Relaxed structures: Im-3m Fe(110) on P-3m1 PdTe2(0001)

10 cells of Fe(110) on 4 of PdTe2(0001), with [1-10] along [11-20]; the film is strained by +0.4% and −1.6% in the plane and +0.6% along its normal. The learned potential PET-MAD placed the film on the substrate, for up to three pairs of terminations. DFT then relaxed up to 6 Å on each side of the interface, with the rest of the substrate held and the rest of the film rigid, and the same atoms of each slab alone.

The interface (Fe60Pd12Te24), relaxed in r2SCAN+rVV10:
96
Lattice="4.0557 0 0 0 14.0493 0 0 0 40.32" pbc="T T F"
Te 2.026 1.171 7.393
Te 4.054 4.683 7.393
Te 2.026 8.195 7.393
Te 4.054 11.708 7.393
Pd 4.054 -0.001 8.762
Pd 2.026 3.511 8.762
Pd 4.054 7.024 8.762
Pd 2.026 10.536 8.762
Te 4.053 2.341 10.105
Te 2.025 5.853 10.105
Te 4.053 9.366 10.105
Te 2.025 12.878 10.105
Te 2.028 1.171 12.567
Te 0 4.683 12.567
Te 2.028 8.195 12.567
Te 0 11.708 12.567
Pd 0 0 13.934
Pd 2.028 3.512 13.934
Pd 0 7.025 13.934
Pd 2.028 10.537 13.934
Te 0 2.342 15.302
Te 2.028 5.854 15.302
Te 0 9.366 15.302
Te 2.028 12.879 15.302
Te 2.014 1.169 17.631
Te 4.022 4.675 17.625
Te 2.043 8.192 17.622
Te 0.033 11.7 17.623
Pd 1.974 3.515 19.01
Pd 0.006 7.024 19.001
Pd 2.081 10.536 19.005
Pd 4.046 14.046 19.006
Te 3.938 2.339 20.51
Te 1.986 5.876 20.491
Te 0.119 9.361 20.499
Te 2.063 12.884 20.491
Fe 3.1 0.897 22.706
Fe 3.108 3.734 22.714
Fe 1.062 7.928 22.703
Fe 1.056 10.752 22.699
Fe 1.071 2.317 22.841
Fe 1.07 5.116 22.82
Fe 3.095 6.522 22.782
Fe 3.092 12.147 22.81
Fe 1.066 13.55 22.8
Fe 3.092 9.341 22.852
Fe 1.067 0.908 24.817
Fe 3.096 2.315 24.797
Fe 1.071 3.722 24.822
Fe 3.094 5.118 24.805
Fe 1.065 6.543 24.802
Fe 3.092 7.93 24.815
Fe 1.064 9.341 24.795
Fe 3.088 10.749 24.82
Fe 1.065 12.141 24.805
Fe 3.094 13.566 24.804
Fe 3.094 0.913 26.838
Fe 1.067 2.318 26.835
Fe 3.095 3.722 26.838
Fe 1.065 5.129 26.836
Fe 3.093 6.533 26.835
Fe 1.065 7.938 26.837
Fe 3.092 9.342 26.834
Fe 1.064 10.746 26.838
Fe 3.094 12.153 26.836
Fe 1.066 13.557 26.835
Fe 1.065 0.913 28.868
Fe 3.093 2.318 28.868
Fe 1.065 3.723 28.868
Fe 3.093 5.128 28.868
Fe 1.065 6.533 28.868
Fe 3.093 7.938 28.868
Fe 1.065 9.342 28.868
Fe 3.093 10.747 28.868
Fe 1.065 12.152 28.868
Fe 3.093 13.557 28.868
Fe 3.093 0.913 30.899
Fe 1.065 2.318 30.899
Fe 3.093 3.723 30.899
Fe 1.065 5.128 30.899
Fe 3.093 6.533 30.899
Fe 1.065 7.938 30.899
Fe 3.093 9.342 30.899
Fe 1.065 10.747 30.899
Fe 3.093 12.152 30.899
Fe 1.065 13.557 30.899
Fe 1.065 0.913 32.931
Fe 3.093 2.318 32.931
Fe 1.065 3.723 32.931
Fe 3.093 5.128 32.931
Fe 1.065 6.533 32.931
Fe 3.093 7.938 32.931
Fe 1.065 9.342 32.931
Fe 3.093 10.747 32.931
Fe 1.065 12.152 32.931
Fe 3.093 13.557 32.931

The strained slab of Im-3m Fe(110) alone (Fe60), relaxed in r2SCAN+rVV10:
60
Lattice="4.0557 0 0 0 14.0493 0 0 0 24" pbc="T T F"
Fe 3.093 0.913 6.942
Fe 1.065 2.318 6.942
Fe 3.093 3.722 6.942
Fe 1.065 5.127 6.942
Fe 3.093 6.532 6.942
Fe 1.065 7.937 6.942
Fe 3.093 9.342 6.942
Fe 1.065 10.747 6.942
Fe 3.093 12.152 6.942
Fe 1.065 13.557 6.942
Fe 1.065 0.912 8.952
Fe 3.093 2.317 8.952
Fe 1.065 3.722 8.952
Fe 3.093 5.127 8.952
Fe 1.065 6.532 8.952
Fe 3.093 7.937 8.952
Fe 1.065 9.342 8.952
Fe 3.093 10.747 8.952
Fe 1.065 12.152 8.952
Fe 3.093 13.557 8.952
Fe 3.093 0.913 10.98
Fe 1.065 2.318 10.98
Fe 3.093 3.722 10.98
Fe 1.065 5.127 10.98
Fe 3.093 6.532 10.98
Fe 1.065 7.937 10.98
Fe 3.093 9.342 10.98
Fe 1.065 10.747 10.98
Fe 3.093 12.152 10.98
Fe 1.065 13.557 10.98
Fe 1.065 0.913 13.016
Fe 3.093 2.318 13.016
Fe 1.065 3.722 13.016
Fe 3.093 5.127 13.016
Fe 1.065 6.532 13.016
Fe 3.093 7.937 13.016
Fe 1.065 9.342 13.016
Fe 3.093 10.747 13.016
Fe 1.065 12.152 13.016
Fe 3.093 13.557 13.016
Fe 3.093 0.913 15.047
Fe 1.065 2.318 15.047
Fe 3.093 3.722 15.047
Fe 1.065 5.127 15.047
Fe 3.093 6.532 15.047
Fe 1.065 7.937 15.047
Fe 3.093 9.342 15.047
Fe 1.065 10.747 15.047
Fe 3.093 12.152 15.047
Fe 1.065 13.557 15.047
Fe 1.065 0.913 17.078
Fe 3.093 2.318 17.078
Fe 1.065 3.722 17.078
Fe 3.093 5.127 17.078
Fe 1.065 6.532 17.078
Fe 3.093 7.937 17.078
Fe 1.065 9.342 17.078
Fe 3.093 10.747 17.078
Fe 1.065 12.152 17.078
Fe 3.093 13.557 17.078
